Relaxed structures: F-43m YPtSb(110) on F-43m ThNiSn(110)

1 cell of YPtSb(110) on 1 of ThNiSn(110), with [1-10] along [1-10]; the film is strained by −0.4% and −0.4% in the plane and +0.5% along its normal. The learned potential PET-MAD placed the film on the substrate, for up to three pairs of terminations. DFT then relaxed up to 6 Å on each side of the interface, with the rest of the substrate held and the rest of the film rigid, and the same atoms of each slab alone.

The interface (10 Ni, 10 Pt, 10 Sb, 10 Sn, 10 Th and 10 Y atoms), relaxed in r2SCAN+rVV10:
60
Lattice="4.6261 0 0 0 6.5422 0 0 0 57.6" pbc="T T F"
Sn 2.307 0.121 6.678
Th 2.307 3.347 6.793
Ni 4.621 1.612 6.934
Th 4.623 0.032 9.009
Sn 0 3.307 9.047
Ni 2.309 4.886 9.032
Sn 2.313 0 11.354
Ni 0 1.636 11.354
Th 2.313 3.271 11.354
Th 0 0 13.668
Sn 0 3.271 13.668
Ni 2.313 4.907 13.668
Sn 2.313 0 15.98
Ni 0 1.636 15.98
Th 2.313 3.271 15.98
Th 0 0 18.294
Sn 0 3.271 18.294
Ni 2.313 4.907 18.294
Sn 2.313 0 20.607
Ni 0 1.636 20.607
Th 2.313 3.271 20.607
Th 0 0 22.92
Sn 0 3.271 22.92
Ni 2.313 4.907 22.92
Sn 2.313 0.009 25.213
Ni 0.001 1.637 25.23
Th 2.313 3.28 25.246
Ni 2.313 4.934 27.509
Th 0 6.516 27.484
Sn 0 3.289 27.572
Y 2.313 3.291 29.81
Pt 0 1.627 29.857
Sb 2.313 6.509 29.887
Sb 0.001 3.245 32.188
Pt 2.313 4.877 32.198
Y 0 6.519 32.196
Pt 0 1.607 34.518
Y 2.314 3.248 34.519
Sb 2.313 6.514 34.519
Sb 0 3.243 36.852
Pt 2.313 4.878 36.851
Y 0.001 6.519 36.851
Pt 0 1.607 39.184
Y 2.314 3.248 39.184
Sb 2.313 6.514 39.184
Sb 0 3.243 41.517
Pt 2.313 4.878 41.516
Y 0.001 6.519 41.517
Pt 0 1.607 43.849
Y 2.314 3.248 43.849
Sb 2.313 6.514 43.85
Sb 0 3.243 46.182
Pt 2.313 4.878 46.181
Y 0.001 6.519 46.182
Pt 4.622 1.57 48.526
Y 2.312 3.226 48.502
Sb 2.313 6.527 48.504
Pt 2.312 4.839 50.645
Y 0.002 6.523 50.835
Sb 0.001 3.243 50.939

The slab of F-43m ThNiSn(110) alone (10 Ni, 10 Sn and 10 Th atoms), relaxed in r2SCAN+rVV10:
30
Lattice="4.6261 0 0 0 6.5422 0 0 0 34.56" pbc="T T F"
Sn 2.307 0.121 6.822
Th 2.307 3.347 6.937
Ni 4.621 1.612 7.079
Th 4.623 0.032 9.153
Sn 0 3.307 9.191
Ni 2.309 4.886 9.176
Sn 2.313 0 11.498
Ni 0 1.636 11.498
Th 2.313 3.271 11.498
Th 0 0 13.811
Sn 0 3.271 13.811
Ni 2.313 4.907 13.811
Sn 2.313 0 16.125
Ni 0 1.636 16.125
Th 2.313 3.271 16.125
Th 0 0 18.438
Sn 0 3.271 18.438
Ni 2.313 4.907 18.438
Sn 2.313 0 20.751
Ni 0 1.636 20.751
Th 2.313 3.271 20.751
Th 0 0 23.064
Sn 0 3.271 23.064
Ni 2.313 4.907 23.064
Sn 2.313 0.049 25.365
Ni 0 1.561 25.433
Th 2.313 3.305 25.395
Ni 2.313 4.971 27.403
Th 0 0.078 27.655
Sn 0 3.407 27.728

The strained slab of F-43m YPtSb(110) alone (10 Pt, 10 Sb and 10 Y atoms), relaxed in r2SCAN+rVV10:
30
Lattice="4.6261 0 0 0 6.5422 0 0 0 34.56" pbc="T T F"
Sb 2.316 6.517 6.661
Y 2.316 3.275 6.807
Pt 0.003 1.637 7.013
Sb 0.003 3.298 9.116
Pt 2.315 4.838 9.133
Y 0.002 6.53 9.105
Pt 0.002 1.624 11.448
Y 2.316 3.265 11.448
Sb 2.315 6.531 11.449
Sb 0.002 3.26 13.782
Pt 2.315 4.895 13.781
Y 0.003 6.536 13.781
Pt 0.002 1.624 16.113
Y 2.316 3.265 16.114
Sb 2.315 6.531 16.114
Sb 0.002 3.26 18.447
Pt 2.315 4.895 18.446
Y 0.003 6.536 18.446
Pt 0.002 1.624 20.779
Y 2.316 3.265 20.779
Sb 2.315 6.531 20.78
Sb 0.002 3.26 23.112
Pt 2.315 4.895 23.111
Y 0.003 6.536 23.112
Sb 2.315 0.002 25.434
Y 2.314 3.243 25.432
Pt 4.625 1.587 25.456
Pt 2.314 4.856 27.575
Y 0.004 6.54 27.765
Sb 0.003 3.26 27.869
